Relaxed crystal structures

Fe2AgGe (I4/mmm), relaxed in r2SCAN:
{"group": "I4/mmm", "cell": {"a": 2.945, "c": 27.343}, "sites": [["Fe", "4e", 0, 0, 0.1747], ["Fe", "4e", 0, 0, 0.2765], ["Ag", "4e", 0, 0, 0.0497], ["Ge", "4e", 0, 0, 0.3747]]}

Fe2AgGe (Pmn21), relaxed in r2SCAN:
{"group": "Pmn2_1", "cell": {"a": 4.174, "b": 5.235, "c": 5.275}, "sites": [["Fe", "2a", 0, 0.12, 0], ["Fe", "2a", 0, 0.7331, 0.2661], ["Ag", "2a", 0, 0.6066, 0.7615], ["Ge", "2a", 0, 0.1616, 0.5013]]}

Fe2AgGe (P-3), relaxed in r2SCAN:
{"group": "P-3", "cell": {"a": 5.103, "c": 45.575}, "sites": [["Ge", "2d", "1/3", "2/3", 0.0006], ["Ge", "2c", 0, 0, 0.0451], ["Fe", "6g", 0.503, 0.0059, 0.0447], ["Ge", "2d", "1/3", "2/3", 0.0909], ["Fe", "6g", 0.8334, 0.6668, 0.0919], ["Ge", "2d", "2/3", "1/3", 0.1384], ["Fe", "6g", 0.1671, 0.3342, 0.1382], ["Ge", "2c", 0, 0, 0.1848], ["Fe", "6g", 0.4994, -0.0012, 0.185], ["Ge", "2d", "1/3", "2/3", 0.2326], ["Fe", "6g", 0.833, 0.6664, 0.2313], ["Ge", "2d", "2/3", "1/3", 0.2779], ["Fe", "6g", 0.1657, 0.3283, 0.279], ["Ge", "2c", 0, 0, 0.3243], ["Ge", "2d", "1/3", "2/3", 0.3236], ["Ag", "6g", 0.6656, 0.0001, 0.3715], ["Ag", "2c", 0, 0, 0.423], ["Ag", "2d", "1/3", "2/3", 0.4232], ["Ag", "2d", "2/3", "1/3", 0.4222], ["Ag", "6g", 0.334, 0.0012, 0.4743]]}

Fe2AgGe (P-3), relaxed in r2SCAN:
{"group": "P-3", "cell": {"a": 5.068, "c": 46.086}, "sites": [["Ge", "2d", "1/3", "2/3", 0.0006], ["Ge", "2c", 0, 0, 0.0445], ["Fe", "6g", 0.5028, 0.0057, 0.0443], ["Ge", "2d", "1/3", "2/3", 0.0904], ["Fe", "6g", 0.8334, 0.6667, 0.0904], ["Ge", "2d", "2/3", "1/3", 0.1364], ["Fe", "6g", 0.1638, 0.3276, 0.1366], ["Ge", "2c", 0, 0, 0.1815], ["Ge", "2d", "1/3", "2/3", 0.1804], ["Ge", "2d", "2/3", "1/3", 0.2258], ["Fe", "6g", 0.1691, 0.3382, 0.2253], ["Ge", "2c", 0, 0, 0.2716], ["Fe", "6g", 0.4997, -0.0007, 0.2719], ["Ge", "2d", "1/3", "2/3", 0.3183], ["Fe", "6g", 0.8323, 0.6646, 0.3186], ["Ag", "2c", 0, 0, 0.3707], ["Ag", "2d", "1/3", "2/3", 0.3739], ["Ag", "2d", "2/3", "1/3", 0.3714], ["Ag", "6g", 0.3326, 0.0025, 0.4231], ["Ag", "6g", 0.6668, 0.0007, 0.4744]]}

Fe2AgGe (P-3), relaxed in r2SCAN:
{"group": "P-3", "cell": {"a": 5.154, "c": 44.071}, "sites": [["Ge", "2d", "1/3", "2/3", 0.024], ["Fe", "6g", 0.8333, 0.6667, 0.0241], ["Ge", "2c", 0, 0, 0.0722], ["Fe", "6g", 0.5, 0, 0.0722], ["Ge", "2d", "2/3", "1/3", 0.1203], ["Fe", "6g", 0.1665, 0.333, 0.1204], ["Ge", "2d", "1/3", "2/3", 0.1684], ["Fe", "6g", 0.8332, 0.6668, 0.1685], ["Ge", "2c", 0, 0, 0.2169], ["Fe", "6g", 0.5003, -0.0002, 0.2162], ["Ge", "2d", "2/3", "1/3", 0.2638], ["Fe", "6g", 0.167, 0.3397, 0.2645], ["Ge", "2c", 0, 0, 0.3126], ["Ge", "2d", "1/3", "2/3", 0.3137], ["Ge", "2d", "2/3", "1/3", 0.3215], ["Ag", "6g", 0.6663, -0.0128, 0.3683], ["Ag", "2c", 0, 0, 0.4212], ["Ag", "2d", "1/3", "2/3", 0.4214], ["Ag", "2d", "2/3", "1/3", 0.4199], ["Ag", "6g", 0.335, 0.0024, 0.4736]]}

Fe2AgGe (P3), relaxed in r2SCAN:
{"group": "P3", "cell": {"a": 5.112, "c": 45.508}, "sites": [["Ge", "1b", "1/3", "2/3", 0], ["Ge", "1c", "2/3", "1/3", 0], ["Ge", "1a", 0, 0, 0.0457], ["Fe", "3d", 0.4983, -0.0013, 0.0447], ["Ge", "1b", "1/3", "2/3", 0.0896], ["Ge", "1c", "2/3", "1/3", 0.089], ["Ge", "1a", 0, 0, 0.1342], ["Fe", "3d", 0.5031, 0.0056, 0.1342], ["Ge", "1b", "1/3", "2/3", 0.1804], ["Fe", "3d", 0.8335, 0.6671, 0.1812], ["Ge", "1c", "2/3", "1/3", 0.2277], ["Fe", "3d", 0.1668, 0.3337, 0.2276], ["Ge", "1a", 0, 0, 0.2744], ["Fe", "3d", 0.4998, -0.0003, 0.2744], ["Ge", "1b", "1/3", "2/3", 0.3213], ["Fe", "3d", 0.8334, 0.6667, 0.3212], ["Ge", "1c", "2/3", "1/3", 0.368], ["Fe", "3d", 0.1667, 0.3333, 0.3681], ["Ge", "1a", 0, 0, 0.4148], ["Fe", "3d", 0.5, 0, 0.4149], ["Ge", "1b", "1/3", "2/3", 0.4617], ["Fe", "3d", 0.8337, 0.6672, 0.4617], ["Ge", "1c", "2/3", "1/3", 0.5083], ["Fe", "3d", 0.1663, 0.3325, 0.5085], ["Ge", "1a", 0, 0, 0.556], ["Fe", "3d", 0.4997, -0.0002, 0.5547], ["Ge", "1b", "1/3", "2/3", 0.6013], ["Fe", "3d", 0.8321, 0.6613, 0.6024], ["Ge", "1a", 0, 0, 0.6469], ["Ge", "1c", "2/3", "1/3", 0.6477], ["Ag", "3d", 0.667, -0.001, 0.6949], ["Ag", "1a", 0, 0, 0.7467], ["Ag", "1b", "1/3", "2/3", 0.7456], ["Ag", "1c", "2/3", "1/3", 0.7464], ["Ag", "3d", 0.3339, -0.0006, 0.7977], ["Ag", "3d", 0.668, 0.0003, 0.8492], ["Ag", "1a", 0, 0, 0.9013], ["Ag", "1b", "1/3", "2/3", 0.9002], ["Ag", "1c", "2/3", "1/3", 0.9003], ["Ag", "3d", 0.332, -0.0001, 0.9521]]}

Fe2AgGe (P-3), relaxed in r2SCAN:
{"group": "P-3", "cell": {"a": 5.123, "c": 49.556}, "sites": [["Fe", "1a", 0, 0, 0], ["Fe", "3e", 0.5, 0, 0], ["Ge", "2d", "1/3", "2/3", 0.0428], ["Fe", "6g", 0.8341, 0.6681, 0.0431], ["Ge", "2d", "2/3", "1/3", 0.0858], ["Fe", "6g", 0.1673, 0.3346, 0.0862], ["Ge", "2c", 0, 0, 0.1289], ["Fe", "6g", 0.5003, 0.0005, 0.129], ["Ge", "2d", "1/3", "2/3", 0.1718], ["Fe", "6g", 0.8321, 0.6641, 0.1718], ["Ge", "2d", "2/3", "1/3", 0.2182], ["Fe", "6g", 0.1636, 0.3277, 0.2138], ["Ge", "2c", 0, 0, 0.2549], ["Ge", "2d", "1/3", "2/3", 0.2543], ["Ge", "2d", "2/3", "1/3", 0.2801], ["Fe", "6g", 0.1687, 0.3344, 0.2955], ["Ge", "2c", 0, 0, 0.337], ["Ge", "2d", "1/3", "2/3", 0.337], ["Ag", "2d", "2/3", "1/3", 0.3331], ["Ag", "6g", 0.6663, 0.0014, 0.3821], ["Ag", "2c", 0, 0, 0.4294], ["Ag", "2d", "1/3", "2/3", 0.4295], ["Ag", "2d", "2/3", "1/3", 0.429], ["Ag", "6g", 0.3337, 0.0009, 0.4764]]}

Fe2AgGe (P-1), relaxed in r2SCAN:
{"group": "P-1", "cell": {"a": 5.114, "b": 5.114, "c": 30.405, "alpha": 88.52, "beta": 86.8, "gamma": 59.98}, "sites": [["Fe", "2i", 0.0359, -0.0022, 0.3947], ["Fe", "2i", 0.0767, 0.6721, 0.746], ["Fe", "2i", 0.0796, 0.1791, 0.7459], ["Fe", "2i", 0.1548, 0.1669, 0.5351], ["Fe", "2i", 0.1546, 0.6678, 0.5351], ["Fe", "2i", 0.2269, 0.6625, 0.3254], ["Fe", "2i", 0.2271, 0.1626, 0.3254], ["Fe", "2i", 0.273, 0.3377, 0.6746], ["Fe", "2i", 0.3459, 0.3324, 0.4649], ["Fe", "2i", 0.4136, 0.331, 0.2538], ["Fe", "2i", 0.4631, 1.0021, 0.6052], ["Fe", "2i", 0.4631, 0.5033, 0.6052], ["Ag", "2i", 0.1303, 0.1609, 0.1153], ["Ag", "2i", 0.1567, 0.832, 0.0383], ["Ag", "2i", 0.1811, 0.4988, 0.9618], ["Ag", "2i", 0.2054, 0.1702, 0.8845], ["Ag", "2i", 0.4646, 0.5012, 0.1156], ["Ag", "2i", 0.4874, 0.1643, 0.0391], ["Ge", "2i", 0.0364, 0.4974, 0.3951], ["Ge", "2i", 0.1094, 0.4914, 0.1859], ["Ge", "2i", 0.2251, 0.8418, 0.8129], ["Ge", "2i", 0.2726, 0.8375, 0.6765], ["Ge", "2i", 0.3453, 0.8327, 0.4648], ["Ge", "2i", 0.4183, 0.8269, 0.2557]]}
